Relaxed structures from a DFT study of interstitial H near the interface of amorphous Al2O3 on amorphous InGaZnO4

They can include metastable forms and reference structures, such as a clean host or a free molecule. Learned potentials proposed many of the starting structures, and made any amorphous part.

A periodic cell (Al52Ga20HIn20O158Zn20, net moment 1 μB), relaxed in HSE06:
271
Lattice="11 0 0 0 11 0 0 0 25.6374" pbc="T T T"
O 7.58 9.477 0.196
O 0.26 9.913 0.213
Ga 8.297 3.772 0.302
In 2.578 3.958 0.486
O 5.684 7.198 0.612
Zn 6.937 0.242 0.672
Zn 3.544 0.55 0.665
In 9.403 9.08 1.042
Ga 5.679 5.316 1.062
O 8.973 5.345 1.069
In 3.566 7.527 1.06
O 1.382 7.717 1.101
O 5.837 3.232 1.158
In 10.949 6.141 1.153
O 3.828 5.406 1.268
O 3.051 2.215 1.623
O 9.076 2.696 1.598
Zn 10.985 2.888 1.615
O 3.326 9.813 1.569
O 0.378 0.958 1.713
Zn 1.447 9.647 1.82
O 0.919 4.477 2.167
O 5.796 0.299 2.309
O 8.779 10.59 2.444
O 9.643 7.546 2.511
Ga 5.792 2.12 2.558
O 6.364 5.572 2.844
Zn 8.427 5.817 2.932
Ga 10.346 0.298 3.07
O 4.269 7.704 3.065
Ga 2.829 2.029 3.424
Zn 8.835 2.871 3.508
O 0.383 9.728 3.477
In 4.25 9.882 3.458
O 1.039 6.719 3.69
O 7.146 2.068 3.804
O 4.582 2.68 3.867
Zn 4.976 4.69 3.974
Ga 1.332 4.876 3.959
Ga 10.723 7.981 3.955
O 2.887 0.354 4.114
In 7.355 10.918 4.114
O 1.621 3.01 4.347
O 9.291 4.56 4.252
Zn 2.855 7.125 4.259
In 5.994 7.334 4.285
O 6.006 9.39 4.391
O 10.092 1.466 4.465
O 3.19 5.19 4.564
O 7.88 6.907 4.99
Zn 1.585 10.194 5.021
O 2.945 8.839 5.123
Ga 5.678 2.415 5.491
O 6.143 4.218 5.527
O 8.725 10.072 5.472
Zn 0.103 2.965 5.654
O 10.61 8.124 5.753
O 6.529 0.877 5.915
O 0.831 4.914 5.875
In 8.223 5.011 5.947
O 5.044 6.845 6.128
In 2.763 4.055 6.376
In 9.737 0.547 6.463
O 4.109 2.336 6.576
In 8.615 8.241 6.553
Zn 0.241 6.534 6.722
O 0.792 10.746 6.718
In 3.837 8.295 6.926
O 9.708 2.613 7.029
Zn 2.707 0.94 7.097
O 1.468 2.544 7.175
O 4.139 10.397 7.322
Zn 5.609 5.387 7.374
O 9.354 6.322 7.369
O 1.7 7.677 7.616
In 6.317 10.845 7.661
O 7.404 4.436 7.787
O 7.022 8.854 7.81
Ga 0.77 9.288 7.883
O 3.959 4.501 8.03
O 8.393 0.438 8.13
In 8.067 2.566 8.498
Ga 4.373 2.711 8.538
O 6.046 1.879 8.643
O 10.098 9.061 8.674
In 0.208 3.031 8.78
Zn 8.534 5.518 9.009
O 4.163 8.309 9.023
O 3.28 1.189 9.106
Ga 3.819 10.206 9.204
O 5.892 6.093 9.296
O 1.917 9.784 9.312
O 10.88 1.156 9.634
O 9.42 3.807 9.643
Zn 2.23 7.591 9.578
In 6.271 8.122 9.606
O 5.587 10.395 9.918
O 1.64 3.866 10.026
In 9.309 10.897 9.954
Zn 1.599 0.538 10.083
Ga 9.961 7.904 10.171
O 8.3 7.045 10.257
O 4.509 3.406 10.383
Ga 4.659 5.27 10.353
O 0.473 6.935 10.438
Zn 6.103 1.343 10.558
O 8.06 1.507 10.602
O 3.177 6.398 10.796
Ga 2.848 2.979 11.174
O 9.707 9.373 11.339
In 1.167 5.287 11.588
O 2.178 1.361 11.709
In 9.214 2.832 11.701
O 3.302 9.313 11.659
Zn 7.532 6.244 11.982
Ga 4.199 7.472 11.996
O 5.825 8.478 12.026
O 5.393 5.91 12.058
Zn 4.997 10.308 12.066
O 5.244 1.187 12.263
O 10.938 3.673 12.302
O 8.103 4.485 12.415
O 2.823 4.207 12.521
O 10.165 1.035 12.842
Ga 0.977 1.24 13.07
Ga 9.71 8.95 13.134
Ga 2.14 9.103 13.056
O 8.238 7.761 13.262
Zn 4.384 4.751 13.403
O 0.488 8.273 13.39
O 3.246 7.602 13.57
Ga 5.957 1.938 13.736
O 0.649 5.601 13.661
O 7.802 2.13 13.826
Ga 6.626 8.458 13.791
O 1.69 10.683 13.917
O 5.883 3.755 14.05
Al 0.09 3.984 14.081
Al 7.757 4.006 14.072
O 6.142 10.171 14.186
O 1.028 2.492 14.361
Al 0.662 6.99 14.64
O 9.527 9.919 14.669
In 9.345 1.058 14.819
O 9.457 3.804 14.859
H 4.161 9.774 14.898
O 7.463 5.547 15.045
O 4.129 5.686 15.293
O 5.72 7.589 15.265
O 3.398 9.354 15.323
O 5.343 1.424 15.45
Al 3.702 7.478 15.364
O 10.229 7.226 15.615
O 2.009 6.834 15.734
Al 1.989 10.454 15.678
Al 5.829 5.671 15.828
Al 6.253 10.935 15.77
O 3.095 3.411 15.856
Al 8.659 6.473 16.024
Al 1.434 2.537 16.107
O 0.697 4.28 16.07
Al 2.458 5.063 16.075
Al 9.866 8.95 16.138
O 7.888 0.314 16.275
O 2.268 1.006 16.329
Al 4.612 2.759 16.441
O 8.205 8.211 16.378
O 0.568 9.606 16.354
O 10.556 1.884 16.492
Al 9.823 3.578 16.675
O 5.746 4.104 16.793
O 5.585 9.734 16.863
Al 6.542 8.187 16.969
O 8.944 5.154 17.195
O 8.085 2.829 17.257
O 3.968 7.647 17.319
O 6.651 6.364 17.382
Al 7.289 4.352 17.625
O 2.759 10.173 17.735
Al 7.919 1.181 17.812
O 2.52 5.228 17.846
Al 4.212 9.296 17.872
O 4.299 1.945 17.959
O 1.557 2.593 18.068
Al 1.027 9.588 18.093
Al 2.651 1.064 18.176
Al 2.741 6.874 18.365
O 10.338 3.527 18.497
O 10.189 9.105 18.479
O 6.498 0.547 18.65
Al 10.902 1.803 18.639
Al 1.163 4.316 18.644
O 1.385 7.954 18.581
O 6.756 8.471 18.741
O 0.877 0.213 18.818
O 9.343 0.832 18.775
O 0.129 5.757 18.883
Al 9.471 5.056 19.214
Al 7.219 6.764 19.172
O 7.483 4.753 19.339
O 8.958 6.841 19.333
Al 10.703 7.44 19.269
Al 5.128 1.509 19.49
O 4.566 9.339 19.643
Al 9.494 10.301 19.634
Al 6.39 9.958 19.802
O 3.345 0.884 19.907
O 3.476 6.735 19.963
O 1.882 4.257 20.345
O 0.466 1.923 20.437
O 5.958 6.38 20.366
O 6 2.803 20.458
O 8.011 10.168 20.494
Al 0.984 0.206 20.712
Al 6.156 4.619 20.804
Al 4.865 7.761 20.76
O 2.065 9.758 20.832
O 5.582 0.349 20.878
O 9.782 4.711 20.939
O 0.113 7.483 20.992
Al 3.759 10.455 20.957
Al 2.957 5.477 21.074
O 10.461 10.358 21.058
Al 1.302 3.01 21.475
O 6.219 8.786 21.451
O 4.378 4.561 21.637
Al 6.61 1.663 21.822
Al 0.062 5.791 21.809
Al 1.663 8.183 21.768
O 3.621 8.277 21.997
Al 7.602 9.627 22.13
O 8.269 2.352 22.243
O 1.83 6.298 22.151
O 7.192 4.858 22.305
Al 8.879 4.212 22.391
O 1 0.472 22.516
O 2.687 2.46 22.497
O 0.446 3.993 22.631
O 3.866 10.945 22.751
Al 4.144 3.358 22.915
Al 10.61 10.246 22.858
O 6.994 0.11 22.993
O 9.068 9.083 22.973
O 5.609 2.389 23.12
O 9.781 5.953 23.069
Al 2.464 0.857 23.3
O 0.767 8.865 23.26
O 5.036 6.468 23.547
Al 4.148 7.931 23.627
Al 6.577 5.771 23.704
Al 5.354 10.851 23.726
Al 9.279 7.471 23.753
Al 8.71 1.742 23.865
O 9.995 0.539 24.156
O 9.315 3.558 24.188
O 7.58 7.177 24.172
O 5.365 9.143 24.229
Al 0.102 3.932 24.324
O 4.061 3.479 24.673
O 2.827 8.055 24.748
O 2.137 0.534 24.952
Al 5.715 2.648 25.018
Al 1.038 8.4 25
O 6.688 4.626 25.091
O 5.196 0.819 25.213
O 7.505 1.968 25.164
O 0.996 5.134 25.212
O 10.267 7.667 25.209
Al 6.556 8.232 25.178
O 0.566 2.566 25.32
Al 0.431 0.742 25.488

A periodic cell (Al52Ga20HIn20O158Zn20, charge -1), relaxed in HSE06:
271
Lattice="11 0 0 0 11 0 0 0 25.6374" pbc="T T T"
O 7.585 9.465 0.235
O 0.27 9.904 0.245
Ga 8.323 3.754 0.308
In 2.596 3.952 0.495
Zn 6.914 0.228 0.643
Zn 3.568 0.532 0.668
O 5.731 7.202 0.74
Ga 5.698 5.309 1.087
O 8.992 5.32 1.114
In 3.588 7.509 1.081
In 9.408 9.065 1.059
O 5.836 3.226 1.183
In 10.958 6.126 1.174
O 1.386 7.702 1.156
O 3.843 5.39 1.311
O 3.067 2.203 1.634
O 9.1 2.676 1.614
Zn 0.007 2.88 1.62
O 3.341 9.806 1.599
O 0.41 0.952 1.735
Zn 1.464 9.635 1.834
O 0.926 4.465 2.202
O 5.815 0.285 2.322
O 8.804 10.574 2.469
Ga 5.809 2.105 2.567
O 9.643 7.539 2.551
O 6.376 5.548 2.889
Zn 8.438 5.808 2.958
Ga 10.366 0.291 3.076
O 4.266 7.683 3.099
Ga 2.849 2.014 3.427
Zn 8.847 2.863 3.51
O 0.394 9.716 3.49
In 4.263 9.857 3.477
O 1.036 6.692 3.747
O 7.162 2.054 3.816
O 4.599 2.659 3.882
Zn 4.977 4.667 3.987
Ga 1.335 4.849 3.99
Ga 10.738 7.976 3.98
O 2.919 0.344 4.126
In 7.369 10.896 4.101
O 9.303 4.542 4.275
Zn 2.858 7.098 4.282
In 6.001 7.311 4.298
O 1.638 2.979 4.366
O 6.028 9.366 4.384
O 10.098 1.455 4.474
O 3.192 5.158 4.586
O 7.881 6.883 5.022
Zn 1.604 10.206 5.01
O 2.931 8.821 5.133
Ga 5.699 2.392 5.501
O 6.157 4.197 5.538
O 8.73 10.04 5.464
Zn 0.128 2.91 5.671
O 10.628 8.1 5.783
O 6.558 0.852 5.913
O 0.843 4.866 5.911
In 8.239 4.985 5.965
O 5.014 6.825 6.115
In 2.778 4.003 6.39
In 9.72 0.526 6.455
O 4.137 2.307 6.585
In 8.642 8.216 6.576
O 0.732 10.727 6.65
Zn 0.27 6.497 6.757
In 3.785 8.248 6.949
O 9.716 2.591 7.035
Zn 2.758 0.9 7.129
O 1.491 2.483 7.187
O 4.144 10.365 7.282
Zn 5.615 5.381 7.36
O 9.374 6.281 7.375
O 1.699 7.647 7.636
In 6.332 10.793 7.638
O 7.414 4.409 7.79
O 7.034 8.794 7.772
Ga 0.747 9.25 7.787
O 3.985 4.472 8.018
O 8.412 0.402 8.123
In 8.079 2.54 8.518
O 6.083 1.858 8.636
Ga 4.424 2.694 8.56
O 10.084 9.028 8.605
In 0.218 3.013 8.784
Zn 8.525 5.499 9.016
O 4.174 8.286 9.005
O 3.363 1.162 9.126
O 1.92 9.883 9.104
Ga 3.852 10.172 9.187
O 5.891 6.099 9.252
O 10.909 1.131 9.594
O 9.433 3.798 9.638
In 6.258 8.132 9.601
O 5.692 10.34 9.742
Zn 2.18 7.745 9.758
In 9.343 10.903 9.95
Zn 1.639 0.531 10.05
O 1.664 3.815 10.008
Ga 9.941 7.883 10.114
O 8.262 7.064 10.203
Ga 4.643 5.273 10.3
O 4.526 3.414 10.372
O 0.409 6.869 10.371
Zn 6.142 1.169 10.531
O 8.086 1.495 10.566
O 3.133 6.287 10.749
Ga 2.888 2.959 11.181
O 2.916 8.942 11.294
O 9.71 9.358 11.267
In 1.189 5.258 11.552
O 2.181 1.341 11.686
In 9.197 2.829 11.727
Ga 4.12 7.502 11.911
O 5.395 5.975 11.986
Zn 7.505 6.26 11.955
O 5.704 8.588 12.022
O 5.317 1.254 12.226
O 10.993 3.585 12.284
O 8.151 4.532 12.389
O 2.835 4.168 12.539
Zn 4.98 10.407 12.651
O 10.099 1.06 12.765
Ga 0.908 1.302 12.993
Ga 2.231 9.212 12.991
Ga 9.748 8.926 13.07
O 8.229 7.769 13.153
O 0.506 8.274 13.336
Zn 4.386 4.829 13.368
H 3.605 10.275 13.392
O 3.248 7.643 13.528
O 0.59 5.59 13.58
Ga 5.987 2.055 13.692
Ga 6.63 8.45 13.746
O 7.831 2.205 13.79
O 1.396 10.682 13.851
O 5.92 3.857 13.998
Al 0.111 3.972 14.077
Al 7.8 4.077 14.059
O 6.45 10.237 14.101
O 1.019 2.461 14.367
Al 0.637 6.984 14.558
O 9.507 9.934 14.567
In 9.347 1.071 14.783
O 9.476 3.835 14.845
O 7.48 5.593 15.034
O 4.124 5.692 15.249
O 5.731 7.619 15.217
Al 3.593 7.476 15.286
O 5.395 1.474 15.396
O 10.195 7.25 15.533
O 3.104 9.27 15.541
Al 1.776 10.449 15.551
O 1.957 6.742 15.658
Al 6.317 10.977 15.682
Al 5.824 5.71 15.796
O 3.093 3.378 15.873
Al 9.821 8.973 16.017
Al 1.429 2.486 16.125
O 0.702 4.25 16.06
Al 2.452 5.039 16.085
Al 8.646 6.508 16.051
O 7.934 0.343 16.264
O 2.215 0.908 16.361
Al 4.628 2.761 16.446
O 8.196 8.255 16.373
O 0.423 9.684 16.441
O 10.533 1.883 16.471
Al 9.842 3.591 16.671
O 5.589 9.795 16.748
O 5.751 4.132 16.769
Al 6.497 8.226 16.956
Al 3.937 9.373 17.104
O 8.091 2.863 17.245
O 8.97 5.174 17.189
O 4.016 7.622 17.247
O 6.681 6.391 17.354
Al 7.296 4.391 17.614
Al 7.953 1.216 17.798
O 2.531 5.262 17.851
O 4.294 1.942 17.956
O 2.79 10.188 18.03
O 1.555 2.586 18.082
Al 2.649 1.037 18.232
Al 1.013 9.61 18.17
Al 2.816 6.922 18.381
O 10.34 3.532 18.504
O 1.393 7.933 18.532
O 6.503 0.607 18.605
Al 10.896 1.817 18.711
Al 1.198 4.328 18.67
O 6.778 8.526 18.7
O 10.242 9.123 18.683
O 9.318 0.845 18.839
O 0.856 0.247 18.892
O 0.146 5.745 18.959
Al 9.472 5.066 19.23
Al 7.232 6.829 19.156
O 7.492 4.78 19.33
O 8.974 6.851 19.323
Al 10.731 7.451 19.303
Al 5.128 1.568 19.51
Al 6.351 10.061 19.649
Al 9.442 10.303 19.72
O 4.687 9.354 19.888
O 3.372 0.962 19.976
O 3.495 6.76 19.988
O 1.94 4.244 20.359
O 5.982 6.434 20.357
O 0.46 1.951 20.498
O 5.988 2.885 20.465
O 7.921 10.047 20.505
Al 0.94 0.218 20.776
Al 6.173 4.685 20.807
O 5.684 0.442 20.882
Al 4.905 7.826 20.857
O 2.038 9.773 20.887
Al 3.742 10.467 20.927
O 9.764 4.723 20.963
O 0.117 7.499 21.034
Al 2.968 5.511 21.09
O 10.379 10.452 21.158
Al 1.341 3.025 21.503
O 4.396 4.632 21.695
Al 6.612 1.718 21.821
Al 0.05 5.797 21.821
Al 1.674 8.172 21.816
O 6.209 8.593 21.882
O 3.564 8.187 22.084
O 1.803 6.264 22.174
Al 7.574 9.587 22.179
O 8.273 2.369 22.261
O 7.197 4.89 22.332
Al 8.88 4.218 22.419
O 2.713 2.469 22.54
O 1.008 0.473 22.579
O 0.442 3.983 22.646
O 3.902 10.933 22.74
Al 4.163 3.395 22.936
Al 10.599 10.24 22.921
O 9.071 9.079 23.031
O 7.033 0.121 23.053
O 5.636 2.441 23.14
O 9.786 5.947 23.106
Al 2.5 0.846 23.311
O 0.765 8.858 23.308
Al 6.593 5.779 23.749
Al 4.166 7.93 23.685
Al 5.376 10.814 23.732
O 5.038 6.456 23.768
Al 9.281 7.466 23.79
Al 8.676 1.696 23.868
O 9.992 0.533 24.209
O 9.322 3.542 24.219
Al 0.109 3.917 24.335
O 7.607 7.152 24.274
O 5.305 9.163 24.396
O 4.075 3.489 24.7
O 2.823 8.034 24.804
O 2.161 0.518 24.969
Al 5.727 2.657 25.029
Al 1.046 8.385 25.035
O 6.715 4.612 25.13
O 5.201 0.829 25.208
O 7.509 1.964 25.196
O 1.001 5.116 25.242
Al 6.546 8.211 25.232
O 0.595 2.558 25.339
O 10.279 7.65 25.253
Al 0.452 0.734 25.496

A periodic cell (Al52Ga20In20O158Zn20), relaxed in r2SCAN:
270
Lattice="11 0 0 0 11 0 0 0 25.6374" pbc="T T T"
O 7.577 9.485 0.247
Ga 8.31 3.748 0.324
O 0.279 9.914 0.262
In 2.581 3.948 0.508
Zn 6.926 0.252 0.666
Zn 3.557 0.529 0.666
O 5.732 7.198 0.764
Ga 5.7 5.301 1.098
O 8.976 5.319 1.129
In 3.579 7.504 1.102
In 9.408 9.084 1.071
O 5.845 3.224 1.195
In 10.946 6.136 1.178
O 1.38 7.713 1.178
O 3.844 5.376 1.355
O 3.083 2.189 1.646
O 9.089 2.655 1.627
Zn 10.993 2.888 1.646
O 3.339 9.817 1.613
O 0.419 0.965 1.759
Zn 1.464 9.636 1.861
O 0.927 4.47 2.204
O 5.829 0.278 2.364
O 8.8 10.593 2.49
Ga 5.795 2.109 2.585
O 9.631 7.544 2.569
O 6.391 5.534 2.904
Zn 8.447 5.811 2.975
Ga 10.37 0.304 3.099
O 4.265 7.69 3.124
Ga 2.836 2.012 3.437
Zn 8.84 2.874 3.516
O 0.398 9.727 3.524
In 4.27 9.872 3.498
O 1.028 6.707 3.771
O 7.149 2.086 3.852
O 4.585 2.675 3.902
Zn 4.96 4.683 3.979
Ga 1.325 4.861 3.993
Ga 10.721 7.988 4.002
In 7.366 10.904 4.131
O 2.918 0.359 4.184
O 9.34 4.54 4.285
Zn 2.849 7.119 4.308
In 6.019 7.305 4.293
O 1.634 2.992 4.378
O 10.097 1.462 4.507
O 6.019 9.369 4.472
O 3.187 5.182 4.599
O 7.912 6.886 5.027
Zn 1.6 10.206 5.047
O 2.942 8.838 5.164
Ga 5.706 2.406 5.505
O 8.748 10.044 5.487
O 6.141 4.221 5.557
Zn 0.108 2.922 5.658
O 10.639 8.121 5.814
O 0.824 4.867 5.925
O 6.553 0.864 5.951
In 8.248 4.976 5.977
O 5.048 6.816 6.137
In 2.774 4.018 6.393
In 9.739 0.529 6.494
O 4.132 2.316 6.607
In 8.637 8.228 6.606
Zn 0.248 6.495 6.734
O 0.789 10.732 6.733
O 9.706 2.615 7.048
In 3.869 8.281 6.953
Zn 2.739 0.893 7.123
O 1.484 2.485 7.186
Zn 5.622 5.361 7.357
O 9.37 6.283 7.408
O 4.114 10.368 7.385
O 1.715 7.629 7.608
In 6.294 10.813 7.687
O 7.406 4.403 7.812
O 7 8.807 7.798
Ga 0.761 9.238 7.846
O 8.393 0.398 8.148
O 3.967 4.498 8.066
In 8.064 2.537 8.528
Ga 4.379 2.689 8.56
O 10.07 9.015 8.612
O 6.045 1.862 8.657
In 0.205 3.039 8.769
Zn 8.506 5.494 9.041
O 3.307 1.152 9.139
O 4.164 8.263 9.064
O 5.911 6.085 9.258
O 1.876 9.732 9.31
Ga 3.814 10.142 9.324
Zn 2.203 7.533 9.549
O 10.883 1.133 9.566
In 6.292 8.118 9.636
O 9.425 3.804 9.674
O 5.665 10.357 9.859
Zn 1.599 0.521 10.03
O 1.653 3.881 9.998
In 9.313 10.907 9.988
Ga 9.95 7.883 10.129
O 8.278 7.054 10.235
Ga 4.641 5.267 10.279
O 4.513 3.405 10.395
O 0.44 6.883 10.377
Zn 6.077 1.274 10.55
O 8.03 1.501 10.586
O 3.155 6.38 10.781
Ga 2.854 2.986 11.173
O 9.717 9.353 11.29
O 2.169 1.364 11.647
In 1.114 5.25 11.577
O 3.38 9.41 11.561
In 9.182 2.808 11.733
Ga 4.236 7.479 11.918
O 5.398 5.907 11.998
Zn 7.528 6.267 11.982
O 5.871 8.467 11.968
O 5.184 1.211 12.229
O 0.011 3.5 12.311
Zn 5.058 10.307 12.265
O 8.173 4.54 12.397
O 2.781 4.198 12.547
O 10.103 0.954 12.727
Ga 0.899 1.309 12.941
Ga 2.157 9.147 12.94
Ga 9.737 8.985 13.107
O 8.285 7.763 13.213
O 0.509 8.277 13.306
Zn 4.372 4.778 13.365
O 3.264 7.685 13.463
O 0.44 5.598 13.568
Ga 5.954 1.998 13.662
O 7.811 2.155 13.707
Ga 6.679 8.445 13.777
O 1.637 10.707 13.767
O 5.906 3.805 13.969
Al 7.77 4.044 14.044
O 6.308 10.222 14.016
Al 0.092 3.943 14.111
O 0.95 2.38 14.386
Al 0.597 6.981 14.563
O 9.557 9.944 14.641
In 9.367 1.093 14.781
O 9.438 3.729 14.849
O 7.478 5.585 15.001
O 4.131 5.697 15.204
Al 3.629 7.491 15.245
O 5.721 7.613 15.192
O 5.366 1.455 15.374
O 3.232 9.315 15.453
Al 1.881 10.472 15.501
O 1.979 6.76 15.578
O 10.219 7.267 15.6
Al 6.293 10.962 15.624
O 3.093 3.388 15.822
Al 5.827 5.718 15.781
O 0.704 4.258 15.981
Al 2.459 5.052 16.044
Al 8.643 6.515 16.028
Al 1.441 2.488 16.12
Al 9.859 8.992 16.149
O 7.904 0.355 16.213
O 2.264 0.929 16.337
O 8.182 8.262 16.334
Al 4.624 2.762 16.417
O 0.535 9.682 16.364
O 10.546 1.873 16.529
Al 9.798 3.566 16.687
O 5.746 4.135 16.736
O 5.63 9.787 16.736
Al 6.519 8.226 16.968
Al 3.979 9.375 17.079
O 8.068 2.851 17.245
O 8.951 5.165 17.158
O 4.003 7.623 17.214
O 6.672 6.394 17.339
Al 7.277 4.387 17.611
Al 7.925 1.194 17.775
O 2.521 5.273 17.811
O 4.306 1.969 17.942
O 2.828 10.198 17.986
O 1.568 2.601 18.055
Al 1.064 9.625 18.101
Al 2.671 1.053 18.215
Al 2.818 6.926 18.369
O 10.332 3.532 18.495
O 1.394 7.951 18.503
O 10.195 9.122 18.486
O 6.487 0.593 18.594
Al 10.885 1.802 18.657
Al 1.204 4.33 18.665
O 6.792 8.523 18.704
O 0.866 0.237 18.845
O 9.306 0.82 18.798
O 0.144 5.75 18.905
Al 9.473 5.068 19.216
Al 7.23 6.821 19.163
Al 10.734 7.452 19.244
O 7.494 4.789 19.321
O 8.977 6.862 19.296
Al 5.133 1.577 19.501
Al 6.347 10.055 19.652
Al 9.435 10.27 19.659
O 4.683 9.344 19.874
O 3.371 0.97 19.956
O 3.477 6.756 19.98
O 5.966 6.426 20.348
O 1.924 4.244 20.352
O 0.452 1.94 20.456
O 5.998 2.88 20.461
O 7.928 10.051 20.495
Al 0.949 0.209 20.736
Al 6.163 4.681 20.815
O 5.668 0.434 20.876
O 9.765 4.741 20.947
Al 4.896 7.822 20.856
O 2.063 9.777 20.866
Al 3.765 10.484 20.923
O 0.124 7.516 20.979
Al 2.956 5.508 21.093
O 10.407 10.386 21.086
Al 1.312 3.014 21.492
O 4.388 4.628 21.691
Al 6.61 1.707 21.831
Al 0.036 5.822 21.808
Al 1.679 8.182 21.799
O 6.215 8.584 21.865
O 3.564 8.172 22.088
O 1.784 6.266 22.171
Al 7.572 9.588 22.172
O 8.278 2.366 22.263
O 7.2 4.892 22.329
Al 8.888 4.218 22.413
O 0.994 0.475 22.543
O 2.698 2.471 22.529
O 0.408 3.965 22.642
O 3.898 10.934 22.744
Al 4.148 3.395 22.942
Al 10.598 10.237 22.885
O 7.015 0.117 23.046
O 9.073 9.087 23.021
O 5.629 2.445 23.142
O 9.78 5.965 23.096
Al 2.485 0.844 23.298
O 0.767 8.863 23.296
Al 4.156 7.912 23.696
Al 6.591 5.778 23.752
O 5.023 6.432 23.775
Al 9.27 7.476 23.796
Al 5.366 10.805 23.753
Al 8.691 1.707 23.878
O 10.002 0.535 24.204
O 9.317 3.55 24.232
Al 0.108 3.924 24.342
O 7.597 7.158 24.286
O 5.299 9.149 24.402
O 4.064 3.485 24.711
O 2.814 8.031 24.813
O 2.153 0.521 24.961
Al 5.721 2.659 25.034
Al 1.043 8.393 25.036
O 6.707 4.603 25.129
O 5.2 0.827 25.228
O 7.508 1.959 25.202
O 0.996 5.141 25.233
O 10.274 7.661 25.257
Al 6.544 8.218 25.257
O 0.597 2.571 25.363
Al 0.45 0.74 25.508
